Relaxed structures from a DFT study of N on O's site in a stack of monoclinic HfO2(001) between TaN(001) electrodes

They can include metastable forms and reference structures, such as a clean host or a free molecule. Learned potentials proposed many of the starting structures, and made any amorphous part.

A periodic cell (Hf60N66O119Ta65), relaxed in r2SCAN:
310
Lattice="11.465 0 0 0.1213 11.555 0 -0.4724 -0.1275 27.6599" pbc="T T T"
Ta 5.297 8.214 0.002
N 7.363 8.984 0.025
Ta 2.652 10.176 0.037
Ta 6.72 11.191 0.004
Ta 11.35 0.085 0.082
Ta 8.79 2.316 0.059
Ta 1.72 3.249 0.097
N 3.83 3.529 0.066
Ta 5.96 3.785 0.119
Ta 7.609 6.75 0.059
Ta 0.959 7.429 0.148
Ta 9.679 9.296 0.125
N 9.252 11.498 0.113
N 8.089 4.407 0.183
Ta 10.237 4.666 0.151
N 0.94 5.23 0.158
Ta 3.147 5.73 0.243
N 3.091 7.929 0.231
Ta 6.179 1.653 1.992
Ta 5.8 6.392 2.036
Ta 0.29 9.728 2.043
Ta 4.598 10.711 2.045
Ta 2.143 0.674 2.149
Ta 10.689 2.64 2.078
Ta 9.941 7.309 2.053
N 6.901 11.074 2.139
Ta 9.226 0.054 2.23
N 11.384 0.466 2.17
N 8.373 2.022 2.188
N 1.456 2.994 2.2
N 5.989 3.963 2.232
N 10.344 4.945 2.24
N 3.88 5.815 2.243
N 7.954 6.574 2.184
N 5.143 8.51 2.17
Ta 7.393 8.796 2.209
N 2.471 9.957 2.196
N 4.093 1.439 2.317
Ta 3.58 3.71 2.258
Ta 1.141 5.26 2.317
N 0.578 7.522 2.328
Ta 2.745 7.672 2.272
N 9.51 9.482 2.323
Ta 8.21 4.18 2.36
N 4.636 10.469 4.234
N 1.938 0.963 4.34
N 6.348 1.77 4.31
N 10.941 2.568 4.34
N 3.953 3.519 4.349
Ta 10.121 4.507 4.314
N 8.065 4.972 4.314
N 5.59 6.196 4.349
Ta 7.773 6.978 4.317
N 7.448 9.21 4.274
N 0.428 9.732 4.268
Ta 2.544 10.338 4.338
N 8.765 0.008 4.418
Ta 11.107 0.393 4.368
Ta 8.557 2.16 4.405
Ta 1.712 3.211 4.385
Ta 6.202 3.896 4.359
N 0.664 5.103 4.363
Ta 3.35 5.776 4.362
N 9.983 7.262 4.357
N 2.978 8.013 4.401
Ta 5.345 8.364 4.362
Ta 9.727 9.573 4.425
Ta 6.675 11.18 4.413
Ta 4.216 1.173 4.528
Ta 0.738 7.266 4.478
Ta 8.169 4.261 6.305
Ta 3.567 3.855 6.444
N 10.351 4.624 6.448
Ta 7.251 8.742 6.36
N 0.155 0.62 6.476
Ta 2.283 0.781 6.523
Ta 10.562 2.433 6.541
N 5.985 4.006 6.527
Ta 1.03 5.152 6.468
N 3.764 5.975 6.534
N 7.998 6.612 6.459
Ta 2.673 7.774 6.505
N 0.557 7.965 6.484
N 4.983 8.43 6.489
N 9.465 9.238 6.535
Ta 0.135 10.012 6.455
N 2.462 10.076 6.458
Ta 4.72 10.597 6.481
N 6.995 10.94 6.5
Ta 8.948 -0.017 6.611
Ta 6.257 1.555 6.634
N 4.181 1.864 6.605
N 8.35 2.16 6.632
N 1.54 2.988 6.615
Ta 5.785 6.296 6.625
Ta 10.12 6.882 6.575
Ta 11.022 0.419 8.527
N 8.167 4.388 8.493
Ta 10.348 4.875 8.547
Ta 2.924 5.803 8.509
Ta 0.545 7.275 8.546
Ta 2.051 10.215 8.535
Ta 4.285 0.856 8.645
N 3.812 3.863 8.597
Ta 6.04 4.181 8.636
Ta 7.647 6.523 8.609
Ta 5.394 8.306 8.565
N 7.37 8.812 8.565
Ta 9.513 9.483 8.606
N 0.077 9.687 8.637
N 4.754 10.319 8.582
Ta 6.878 11.066 8.617
N 1.914 0.722 8.673
N 2.667 8.07 8.746
Ta 8.471 1.929 8.757
N 10.547 2.627 8.771
Ta 2.099 2.781 8.806
N 0.949 5.068 8.752
N 9.841 7.018 8.796
N 6.271 1.774 8.891
N 5.429 6.184 8.916
N 9.024 11.49 9.032
O 11.229 0.954 10.571
O 10.071 4.8 10.582
O 5.122 8.214 10.618
O 9.392 8.918 10.645
O 1.707 10.087 10.626
O 4.132 -0.002 10.708
O 6.314 4.203 10.729
O 3.161 6.113 10.675
O 6.829 10.729 10.658
N 1.831 2.927 10.763
O 0.395 7.349 10.821
Hf 2.282 8.078 10.838
O 7.68 6.618 10.862
Hf 9.789 6.778 10.972
Hf 10.888 2.98 11.06
Hf 5.68 6.182 11.123
Hf 3.39 1.632 11.477
Hf 7.206 2.603 11.644
Hf 5.109 9.986 11.621
Hf 8.442 10.198 11.768
Hf 2.45 4.628 11.875
Hf 0.593 11.256 11.88
O 5.232 2.188 12.141
O 0.496 4.416 12.318
O 3.355 9.005 12.315
O 10.064 11.126 12.405
O 9.253 2.858 12.581
O 2.201 0.434 12.744
O 4.459 5.047 12.668
O 6.805 9.674 12.917
O 7.613 0.688 12.987
O 9.895 5.768 13.116
O 5.69 7.213 13.058
O 3.001 2.991 13.179
O 0.854 9.64 13.182
O 9.135 8.561 13.326
O -0.017 1.423 13.351
O 6.955 3.716 13.422
O 2.182 6.106 13.402
O 4.669 10.836 13.495
Hf 9.463 1.069 13.904
Hf 4.954 3.315 13.951
Hf 0.26 5.52 14.011
Hf 2.757 10.121 13.997
Hf 7.244 7.968 14.117
Hf 8.7 4.391 14.251
Hf 4.064 6.552 14.258
Hf 1.659 1.933 14.415
Hf 10.805 9.073 14.419
Hf 6.418 11.313 14.433
O 7.77 6.142 14.762
O 3.283 8.385 14.835
O 5.439 1.564 14.851
O 0.828 3.781 14.868
O 10.105 10.878 14.935
O 0.26 7.313 15.17
O 9.524 2.65 15.296
O 4.975 4.949 15.3
O 2.607 0.293 15.363
O 7.296 9.593 15.427
O 7.947 0.594 15.663
O 3.423 2.851 15.714
O 10.313 5.13 15.666
O 5.783 7.498 15.683
O 1.246 9.774 15.679
O 7.552 3.991 16.125
O 2.918 6.209 16.083
O 0.606 1.624 16.201
O 9.815 8.638 16.224
O 5.304 10.915 16.204
Hf 4.288 1.186 16.642
Hf 11.182 3.451 16.637
Hf 6.62 5.765 16.589
Hf 2.084 8.067 16.554
Hf 8.954 10.497 16.675
Hf 8.001 2.232 17.01
Hf 3.443 4.489 17.02
Hf 10.316 6.802 16.964
Hf 5.808 9.12 17.048
Hf 1.266 11.39 17.031
O 8.336 6.461 17.402
O 3.798 8.741 17.428
O 10.727 11.139 17.436
O 6.031 1.827 17.485
O 1.465 4.085 17.481
O 0.747 7.049 17.856
O 3.011 0.138 17.991
O 9.9 2.425 18.002
O 5.344 4.761 17.97
O 7.678 9.401 17.991
O 1.523 9.502 18.225
O 8.314 0.319 18.284
O 10.641 4.879 18.271
O 6.095 7.211 18.326
O 3.779 2.61 18.366
O 3.079 5.554 18.812
O 9.979 7.698 18.849
O 0.774 0.875 18.93
O 7.649 3.248 18.856
O 5.416 10.182 18.855
Hf 1.065 5.202 19.247
Hf 3.41 9.813 19.201
Hf 10.235 0.544 19.263
Hf 5.657 2.888 19.312
Hf 7.98 7.46 19.256
Hf 0.249 8.474 19.57
Hf 7.149 10.867 19.634
Hf 2.484 1.648 19.729
Hf 9.407 3.873 19.676
Hf 4.806 6.171 19.683
O 10.58 10.158 19.847
O 8.465 5.66 20.098
O 3.974 8.018 20.072
O 6.208 1.161 20.213
O 1.588 3.481 20.198
O 1.219 6.858 20.459
O 7.996 9.153 20.512
O 3.398 -0.068 20.591
O 5.706 4.509 20.637
O 10.292 2.197 20.669
O 1.95 9.41 20.746
O 8.718 0.141 20.879
O 10.992 4.786 20.89
O 6.519 7.025 21.009
O 4.196 2.49 21.074
O 3.629 5.794 21.485
O 10.704 8.129 21.507
O 6.109 10.581 21.487
O 1.517 1.364 21.552
O 8.252 3.462 21.602
Hf 2.736 7.65 21.768
Hf 9.722 9.874 21.77
Hf 0.43 3.105 21.934
Hf 7.364 5.266 21.897
Hf 5.104 0.845 22.04
O 0.035 10.917 22.11
Hf 2.125 11.016 22.122
Hf 6.441 8.766 22.168
Hf 8.705 1.604 22.288
Hf 4.178 4.154 22.505
Hf 10.783 6.297 22.457
O 4.504 8.2 22.744
O 8.857 6.019 22.974
O 8.306 8.917 22.988
O 6.823 1.388 23.096
O 2.238 3.449 23.069
O 1.472 6.718 23.184
O 2.264 9.142 23.244
O 3.996 11.188 23.187
O 5.897 5.042 23.285
O 10.44 2.027 23.364
O -0.029 4.53 23.373
O 9.157 11.315 23.442
O 4.517 2.228 23.738
O 1.574 0.449 24.049
Hf -0.397 -0.033 24.071
O 6.147 9.466 24.092
O 10.782 7.089 24.328
O 3.565 5.093 24.376
Hf 4.085 9.394 24.413
O 11.113 9.629 24.39
Hf 1.564 5.041 24.568
Hf 2.717 1.887 24.742
Hf 1.026 8.29 24.704
Hf 7.964 10.109 24.664
Hf 6.112 1.834 25.235
Hf 5.298 5.788 25.349
O 1.215 3.139 25.531
Hf 9.207 6.685 25.491
O 8.207 2.227 25.568
Hf 10.185 2.723 25.557
O 7.212 6.398 25.573
O 4.569 7.775 25.553
O 6.762 11.393 25.629
O 5.708 3.78 25.727
O 9.847 4.73 25.688
O 8.909 8.802 25.731
O 2.388 9.533 25.667
O 10.641 0.643 25.822
O 1.434 6.579 25.893
N -0.008 9.376 27.404
N 6.084 1.636 27.479
N 5.002 5.84 27.511
N 4.302 10.387 27.482
N 1.546 0.731 27.635
Ta 3.793 1.16 27.608
N 10.55 2.47 27.608
N 9.465 6.833 27.578

A periodic cell (Hf60N66O119Ta65), relaxed in r2SCAN:
310
Lattice="11.465 0 0 0.1213 11.555 0 -0.4724 -0.1275 27.6599" pbc="T T T"
Ta 8.792 2.328 0.041
N 3.827 3.505 0.043
Ta 5.306 8.23 0.005
N 7.372 8.981 0.013
Ta 2.751 10.188 0.018
Ta 11.304 0.068 0.077
Ta 1.717 3.312 0.091
Ta 5.943 3.77 0.123
Ta 10.218 4.686 0.14
Ta 7.608 6.742 0.073
Ta 9.638 9.261 0.134
N 9.235 11.493 0.083
N 8.078 4.41 0.178
N 0.938 5.262 0.155
Ta 0.971 7.457 0.151
N 3.095 7.924 0.223
Ta 3.179 5.742 0.258
Ta 6.196 1.664 1.98
Ta 10.682 2.661 2.043
Ta 4.632 10.69 2.009
N 11.395 0.483 2.107
Ta 5.796 6.394 2.066
Ta 9.934 7.3 2.056
Ta 0.246 9.717 2.064
N 6.925 11.079 2.139
Ta 9.225 0.02 2.224
Ta 2.171 0.653 2.156
N 8.412 2.017 2.173
N 1.455 3.011 2.162
Ta 3.601 3.714 2.234
N 5.969 3.974 2.24
N 10.343 4.955 2.224
N 7.95 6.567 2.207
N 5.123 8.506 2.183
Ta 7.393 8.794 2.209
N 2.46 9.975 2.167
N 4.109 1.437 2.302
Ta 1.139 5.297 2.312
N 3.866 5.831 2.289
N 0.576 7.53 2.317
Ta 2.761 7.707 2.269
N 9.483 9.457 2.341
Ta 8.192 4.19 2.356
N 4.671 10.489 4.203
Ta 11.133 0.354 4.266
N 1.926 1 4.294
N 6.332 1.767 4.284
N 10.832 2.526 4.307
Ta 1.72 3.246 4.307
Ta 10.106 4.499 4.291
N 8.058 4.973 4.332
N 0.626 5.115 4.343
Ta 7.779 6.98 4.343
N 7.468 9.211 4.279
N 0.47 9.662 4.289
Ta 2.573 10.329 4.332
N 8.849 0.033 4.435
Ta 8.528 2.186 4.374
N 3.918 3.523 4.361
Ta 6.189 3.912 4.362
Ta 3.344 5.784 4.402
N 5.604 6.205 4.365
N 9.992 7.267 4.372
N 3.009 8.021 4.433
Ta 5.346 8.379 4.383
Ta 9.746 9.55 4.441
Ta 4.217 1.164 4.487
Ta 0.788 7.307 4.461
Ta 6.708 11.172 4.467
Ta 8.187 4.217 6.3
N -0.06 0.617 6.416
Ta 2.256 0.747 6.449
N 1.453 3 6.441
N 10.285 4.762 6.426
Ta 1.019 5.172 6.411
Ta 7.271 8.764 6.375
Ta 3.53 3.828 6.495
N 5.973 3.991 6.527
N 3.771 5.942 6.541
N 8.008 6.615 6.471
N 5.006 8.436 6.515
Ta 0.187 9.968 6.473
N 2.483 10.075 6.488
Ta 4.722 10.602 6.483
N 7.071 10.994 6.54
Ta 6.257 1.578 6.582
N 4.11 1.842 6.555
N 8.457 2.101 6.551
Ta 10.726 2.629 6.609
Ta 5.805 6.316 6.627
Ta 10.131 6.9 6.588
Ta 2.699 7.775 6.585
N 0.588 7.87 6.562
N 9.5 9.265 6.557
Ta 9.114 0.007 6.661
N 2.041 0.876 8.548
Ta 4.274 0.9 8.532
N 8.219 4.359 8.477
Ta 11.167 0.432 8.561
Ta 1.681 3.279 8.645
N 3.823 3.803 8.584
Ta 6.036 4.15 8.638
Ta 10.539 4.841 8.566
Ta 3.102 5.835 8.569
Ta 7.678 6.474 8.612
Ta 0.603 7.213 8.643
Ta 5.46 8.356 8.593
N 7.42 8.831 8.568
Ta 9.532 9.52 8.63
Ta 2.034 10.287 8.57
N 4.828 10.389 8.605
Ta 6.969 11.149 8.628
Ta 8.498 2.044 8.722
N 0.083 9.659 8.668
N 6.286 1.805 8.821
N 10.75 2.665 8.815
N 9.883 6.988 8.793
N 2.634 8.133 8.829
N 5.448 6.21 8.904
N 9.005 0.015 8.984
N 1.24 5.213 9.537
O 4.164 0.147 10.649
O -0.166 0.991 10.601
N 2.249 2.844 10.618
O 10.055 4.813 10.57
O 5.295 8.287 10.635
O 9.369 8.927 10.643
O 1.747 10.169 10.649
O 6.306 4.211 10.723
O 3.397 6.303 10.723
O 6.894 10.81 10.672
O 7.68 6.603 10.845
O 0.366 7.454 10.873
Hf 2.26 8.145 10.909
Hf 9.751 6.786 10.979
Hf 10.627 2.927 11.082
Hf 5.597 6.179 11.158
Hf 2.236 4.687 11.482
Hf 5.119 10.085 11.55
Hf 3.392 1.623 11.675
Hf 7.193 2.656 11.698
Hf 8.426 10.158 11.829
Hf 0.56 11.263 11.927
O 5.278 2.192 12.203
O 0.454 4.2 12.298
O 3.418 9.07 12.303
O 10.034 11.133 12.397
O 9.192 2.862 12.65
O 4.4 4.998 12.648
O 2.147 0.407 12.815
O 6.734 9.661 12.918
O 7.609 0.662 13.029
O 9.912 5.748 13.096
O 5.643 7.16 13.077
O 2.104 6.117 13.243
O 0.867 9.598 13.17
O 2.994 2.901 13.293
O 9.1 8.554 13.323
O -0.063 1.372 13.413
O 6.938 3.768 13.434
O 4.649 10.955 13.434
Hf 0.28 5.458 13.948
Hf 9.43 1.031 13.975
Hf 4.912 3.337 13.968
Hf 2.773 10.126 14.002
Hf 7.185 7.962 14.124
Hf 3.959 6.483 14.175
Hf 8.689 4.399 14.287
Hf 10.806 9.021 14.413
Hf 6.386 11.33 14.437
Hf 1.621 1.919 14.453
O 7.775 6.157 14.772
O 3.265 8.355 14.797
O 5.448 1.587 14.9
O 0.815 3.769 14.895
O 10.092 10.831 14.93
O 0.246 7.27 15.144
O 9.504 2.641 15.33
O 4.94 4.97 15.302
O 2.593 0.277 15.396
O 7.284 9.607 15.421
O 7.952 0.585 15.684
O 10.299 5.114 15.664
O 5.798 7.511 15.703
O 1.231 9.75 15.673
O 3.412 2.845 15.781
O 2.838 6.166 16.013
O 7.528 3.99 16.133
O 9.811 8.614 16.217
O 5.26 10.896 16.186
O 0.59 1.619 16.253
Hf 2.076 8.043 16.53
Hf 6.601 5.773 16.592
Hf 4.281 1.187 16.664
Hf 11.169 3.449 16.656
Hf 8.945 10.473 16.677
Hf 7.987 2.231 17.026
Hf 3.425 4.494 17.021
Hf 10.309 6.781 16.954
Hf 5.799 9.12 17.044
Hf 1.26 11.371 17.042
O 8.328 6.441 17.414
O 3.784 8.719 17.42
O 10.715 11.126 17.436
O 6.028 1.801 17.521
O 1.454 4.08 17.5
O 0.737 7.043 17.846
O 3.001 0.131 18.012
O 9.884 2.421 18.022
O 5.33 4.758 17.974
O 7.669 9.388 17.989
O 1.517 9.494 18.223
O 8.306 0.306 18.29
O 10.632 4.874 18.281
O 6.089 7.204 18.334
O 3.775 2.605 18.395
O 3.068 5.577 18.801
O 9.973 7.696 18.842
O 0.765 0.858 18.945
O 7.639 3.254 18.867
O 5.405 10.184 18.85
Hf 3.401 9.806 19.197
Hf 10.225 0.541 19.26
Hf 5.648 2.881 19.328
Hf 1.059 5.197 19.252
Hf 7.977 7.452 19.254
Hf 0.241 8.467 19.561
Hf 7.138 10.863 19.634
Hf 2.474 1.636 19.735
Hf 9.399 3.868 19.687
Hf 4.802 6.168 19.682
O 10.579 10.155 19.851
O 8.471 5.662 20.118
O 3.976 8.017 20.076
O 6.21 1.158 20.23
O 1.586 3.477 20.206
O 1.215 6.861 20.454
O 7.987 9.15 20.508
O 3.397 -0.074 20.601
O 5.699 4.507 20.649
O 10.285 2.192 20.677
O 1.948 9.407 20.744
O 8.715 0.136 20.88
O 10.991 4.782 20.901
O 6.516 7.019 21.014
O 4.194 2.485 21.088
O 3.62 5.789 21.481
O 10.692 8.12 21.505
O 6.102 10.573 21.49
O 1.506 1.355 21.561
O 8.249 3.462 21.613
Hf 2.733 7.647 21.762
Hf 9.716 9.872 21.76
Hf 0.429 3.102 21.939
Hf 7.361 5.265 21.905
Hf 5.102 0.839 22.046
O 0.038 10.883 22.133
Hf 2.126 11.008 22.127
Hf 6.439 8.759 22.167
Hf 8.705 1.599 22.288
Hf 4.176 4.154 22.502
Hf 10.774 6.294 22.458
O 4.504 8.189 22.75
O 8.848 6.017 22.999
O 8.308 8.912 22.985
O 6.822 1.385 23.096
O 2.234 3.455 23.068
O 1.463 6.708 23.174
O 2.265 9.136 23.24
O 3.995 11.182 23.197
O 5.894 5.044 23.294
O 10.442 2.024 23.363
O -0.042 4.522 23.389
O 9.165 11.309 23.44
O 4.514 2.227 23.743
Hf -0.394 -0.039 24.083
O 1.576 0.45 24.056
O 6.153 9.454 24.094
O 10.777 7.104 24.321
O 3.563 5.1 24.371
Hf 4.095 9.387 24.414
O 11.129 9.642 24.47
Hf 1.564 5.044 24.562
Hf 2.721 1.883 24.748
Hf 1.034 8.283 24.698
Hf 7.967 10.108 24.658
Hf 6.121 1.84 25.227
Hf 5.293 5.783 25.348
O 8.213 2.249 25.548
Hf 10.189 2.745 25.524
O 1.223 3.146 25.535
Hf 9.193 6.698 25.472
O 7.202 6.4 25.582
O 4.576 7.769 25.567
O 6.772 11.403 25.607
O 5.696 3.783 25.73
O 9.842 4.746 25.686
O 8.907 8.8 25.729
O 2.405 9.521 25.66
O 10.634 0.668 25.823
O 1.431 6.587 25.887
N 4.368 10.388 27.405
N 6.082 1.632 27.459
N 4.997 5.85 27.529
N 0.016 9.416 27.459
N 1.55 0.646 27.64
Ta 3.797 1.123 27.601
N 10.555 2.524 27.569
N 9.455 6.841 27.572
Ta 6.3 11.06 27.656

A periodic cell (Hf60N66O119Ta65), relaxed in r2SCAN:
310
Lattice="11.465 0 0 0.1213 11.555 0 -0.4724 -0.1275 27.6599" pbc="T T T"
N 3.848 3.553 0.033
Ta 5.305 8.231 0.002
N 7.371 9.001 0.025
Ta 2.671 10.194 0.033
Ta 6.729 11.208 0.002
Ta 11.354 0.107 0.085
Ta 8.794 2.331 0.052
Ta 1.736 3.252 0.09
Ta 5.978 3.801 0.109
Ta 10.245 4.687 0.143
Ta 7.62 6.778 0.053
Ta 0.96 7.448 0.145
Ta 9.685 9.313 0.119
N 9.252 11.516 0.11
N 8.1 4.429 0.17
N 0.95 5.239 0.153
Ta 3.148 5.747 0.232
N 3.091 7.942 0.235
Ta 6.192 1.681 1.978
Ta 5.806 6.417 2.034
Ta 9.955 7.337 2.045
Ta 0.289 9.758 2.044
Ta 4.607 10.735 2.044
Ta 10.694 2.677 2.065
N 6.903 11.102 2.145
Ta 9.25 0.058 2.222
N 11.388 0.512 2.181
Ta 2.14 0.695 2.154
N 8.397 2.037 2.179
N 1.467 3.026 2.2
Ta 3.604 3.727 2.222
N 5.995 3.997 2.225
N 10.352 4.986 2.232
N 3.886 5.836 2.247
N 7.964 6.614 2.172
N 5.139 8.536 2.178
Ta 7.385 8.832 2.218
N 2.479 9.977 2.18
N 4.098 1.466 2.308
Ta 8.221 4.2 2.341
Ta 1.146 5.291 2.306
N 0.593 7.561 2.309
Ta 2.762 7.693 2.276
N 9.51 9.498 2.324
N 4.661 10.502 4.241
N 6.35 1.812 4.26
N 10.928 2.589 4.329
N 3.944 3.55 4.332
Ta 6.209 3.932 4.347
Ta 10.127 4.531 4.306
N 8.073 5.005 4.29
Ta 7.779 7.013 4.302
N 7.466 9.245 4.286
N 0.45 9.748 4.267
Ta 2.561 10.361 4.312
N 8.779 0.034 4.406
Ta 11.146 0.419 4.39
N 1.96 0.997 4.357
Ta 8.562 2.177 4.383
Ta 1.722 3.283 4.37
N 0.649 5.166 4.354
Ta 3.371 5.798 4.379
N 5.609 6.231 4.354
N 9.996 7.301 4.353
N 3.004 8.041 4.406
Ta 5.355 8.405 4.367
Ta 9.746 9.601 4.431
Ta 4.234 1.191 4.504
Ta 0.759 7.324 4.459
Ta 6.698 11.225 4.45
Ta 8.181 4.296 6.28
N 10.36 4.652 6.429
Ta 1.027 5.249 6.44
N 7.999 6.648 6.445
Ta 7.269 8.774 6.365
N 2.49 10.094 6.422
N 0.226 0.651 6.506
Ta 2.342 0.778 6.542
Ta 10.604 2.443 6.521
N 1.471 3.078 6.514
Ta 3.586 3.867 6.455
N 5.991 4.039 6.506
N 3.795 5.99 6.543
Ta 2.704 7.801 6.522
N 0.579 7.977 6.482
N 4.992 8.448 6.524
N 9.485 9.261 6.549
Ta 0.16 10.03 6.452
Ta 4.757 10.61 6.496
N 7.028 10.98 6.536
Ta 8.981 0.007 6.608
Ta 6.318 1.618 6.55
N 4.192 1.895 6.563
N 8.393 2.206 6.621
Ta 5.807 6.35 6.627
Ta 10.105 6.923 6.568
Ta 11.111 0.407 8.523
N 8.141 4.409 8.507
Ta 10.148 4.899 8.516
Ta 3.027 5.823 8.55
Ta 0.577 7.285 8.527
Ta 2.132 10.293 8.536
N 2.159 0.996 8.641
Ta 4.412 0.967 8.553
Ta 1.778 3.365 8.612
N 3.834 3.773 8.637
Ta 6.035 4.232 8.623
Ta 7.68 6.603 8.62
Ta 5.417 8.388 8.604
N 7.391 8.847 8.586
Ta 9.588 9.515 8.62
Ta 6.895 11.099 8.636
Ta 8.53 1.929 8.732
N 2.664 8.098 8.742
N 0.148 9.705 8.65
N 4.731 10.399 8.67
N 6.377 1.798 8.8
N 10.669 2.672 8.774
N 0.89 5.208 8.756
N 9.876 7.058 8.819
N 5.426 6.251 8.921
N 9.08 11.5 8.993
O 0.054 0.913 10.611
N 1.699 2.988 10.636
O 10.087 4.847 10.583
O 5.147 8.308 10.639
O 1.795 10.363 10.65
O 4.186 0.368 10.736
Hf 2.321 1.013 10.712
O 6.338 4.267 10.698
O 3.161 6.155 10.706
O 9.432 8.96 10.665
O 6.834 10.785 10.661
O 0.416 7.414 10.797
Hf 2.306 8.111 10.817
O 7.703 6.663 10.865
Hf 10.89 3.015 11.04
Hf 5.672 6.218 11.146
Hf 9.802 6.821 11.052
Hf 5.036 10.185 11.563
Hf 7.255 2.723 11.686
Hf 8.358 10.158 11.806
Hf 2.501 4.494 11.857
Hf 0.375 11.14 12.104
O 5.493 2.154 12.231
O 0.517 4.368 12.318
O 3.348 9.095 12.255
O 9.888 11.262 12.31
O 4.485 5.006 12.621
O 9.296 2.876 12.656
O 2.062 0.324 12.806
O 6.696 9.644 12.898
O 7.591 0.624 13.079
O 9.963 5.835 13.106
O 5.671 7.156 13.064
O 0.785 9.445 13.142
O 2.979 2.96 13.173
O 9.093 8.547 13.3
O -0.068 1.278 13.447
O 6.999 3.843 13.419
O 2.212 6.011 13.398
O 4.628 10.861 13.498
Hf 4.961 3.204 13.803
Hf 9.396 1.055 13.982
Hf 0.313 5.461 14.013
Hf 2.749 10.096 13.988
Hf 7.198 7.955 14.114
Hf 8.727 4.401 14.287
Hf 4.061 6.461 14.265
Hf 1.716 1.869 14.396
Hf 6.378 11.308 14.443
Hf 10.772 8.938 14.472
O 0.794 3.699 14.847
O 7.812 6.169 14.788
O 3.256 8.323 14.788
O 5.442 1.556 14.92
O 10.065 10.776 14.871
O 0.288 7.242 15.22
O 9.503 2.632 15.346
O 4.959 4.879 15.308
O 2.62 0.223 15.386
O 7.281 9.574 15.419
O 1.21 9.732 15.647
O 7.963 0.567 15.7
O 10.333 5.093 15.672
O 5.766 7.467 15.68
O 3.337 2.771 15.754
O 7.562 3.98 16.132
O 2.908 6.166 16.09
O 0.617 1.578 16.211
O 5.293 10.885 16.228
O 9.793 8.567 16.25
Hf 2.076 8.022 16.532
Hf 11.199 3.391 16.633
Hf 6.606 5.732 16.582
Hf 4.284 1.164 16.662
Hf 8.944 10.454 16.674
Hf 7.996 2.217 17.031
Hf 3.454 4.433 17.001
Hf 10.315 6.728 17.002
Hf 5.799 9.09 17.047
Hf 1.265 11.35 17.022
O 8.329 6.405 17.432
O 3.787 8.719 17.41
O 10.715 11.109 17.413
O 6.034 1.799 17.518
O 1.462 4.067 17.474
O 0.752 7.018 17.878
O 3.001 0.109 18.011
O 9.9 2.393 18.021
O 5.351 4.727 17.98
O 7.675 9.368 17.988
O 1.515 9.469 18.212
O 8.312 0.283 18.291
O 10.642 4.849 18.28
O 6.086 7.184 18.323
O 3.781 2.584 18.382
O 3.086 5.515 18.809
O 0.767 0.841 18.93
O 7.653 3.229 18.876
O 9.977 7.662 18.869
O 5.412 10.144 18.863
Hf 1.079 5.175 19.241
Hf 3.403 9.788 19.19
Hf 10.231 0.52 19.253
Hf 5.657 2.866 19.325
Hf 7.972 7.43 19.257
Hf 0.251 8.444 19.568
Hf 7.144 10.842 19.632
Hf 2.478 1.613 19.724
Hf 9.414 3.849 19.684
Hf 4.804 6.141 19.675
O 10.584 10.133 19.843
O 8.475 5.639 20.116
O 3.965 7.987 20.061
O 6.216 1.138 20.225
O 1.586 3.45 20.196
O 1.214 6.829 20.473
O 7.995 9.133 20.512
O 3.401 -0.094 20.596
O 10.293 2.17 20.678
O 5.708 4.489 20.657
O 1.949 9.389 20.74
O 8.722 0.119 20.879
O 10.996 4.76 20.901
O 6.525 7.007 21.006
O 4.201 2.469 21.08
O 3.628 5.773 21.484
O 10.709 8.115 21.516
O 6.11 10.56 21.492
O 1.515 1.34 21.553
O 8.259 3.447 21.62
Hf 2.742 7.63 21.759
Hf 9.723 9.858 21.76
Hf 0.436 3.084 21.934
Hf 7.379 5.253 21.903
Hf 5.112 0.827 22.041
O 0.039 10.885 22.123
Hf 2.128 10.996 22.12
Hf 6.45 8.746 22.164
Hf 8.716 1.585 22.285
Hf 10.801 6.281 22.45
Hf 4.196 4.142 22.498
O 4.511 8.182 22.74
O 8.872 6.011 22.988
O 8.312 8.904 22.991
O 6.832 1.369 23.099
O 2.25 3.431 23.073
O 1.483 6.7 23.185
O 2.272 9.125 23.24
O 3.997 11.181 23.195
O 5.906 5.046 23.29
O 10.448 2.015 23.367
O -0.019 4.511 23.382
O 9.169 11.299 23.444
O 4.532 2.222 23.737
O 1.579 0.441 24.05
Hf -0.389 -0.051 24.08
O 6.15 9.456 24.088
O 10.802 7.083 24.326
O 3.576 5.086 24.372
Hf 4.093 9.386 24.401
O 11.139 9.623 24.441
Hf 1.577 5.035 24.563
Hf 2.722 1.886 24.725
Hf 1.047 8.277 24.705
Hf 7.961 10.109 24.656
Hf 6.124 1.84 25.225
Hf 5.304 5.792 25.338
Hf 10.201 2.734 25.535
O 1.224 3.135 25.53
Hf 9.212 6.694 25.469
O 8.223 2.238 25.563
O 7.215 6.416 25.569
O 4.575 7.777 25.559
O 6.763 11.396 25.623
O 5.724 3.789 25.717
O 9.85 4.738 25.684
O 8.914 8.811 25.728
O 2.405 9.532 25.667
O 10.65 0.66 25.821
O 1.462 6.572 25.9
N 0.001 9.401 27.417
N 6.094 1.647 27.462
N 5.017 5.859 27.51
N 4.31 10.415 27.481
N 1.557 0.747 27.632
Ta 3.8 1.183 27.606
N 10.552 2.499 27.592
N 9.479 6.852 27.562
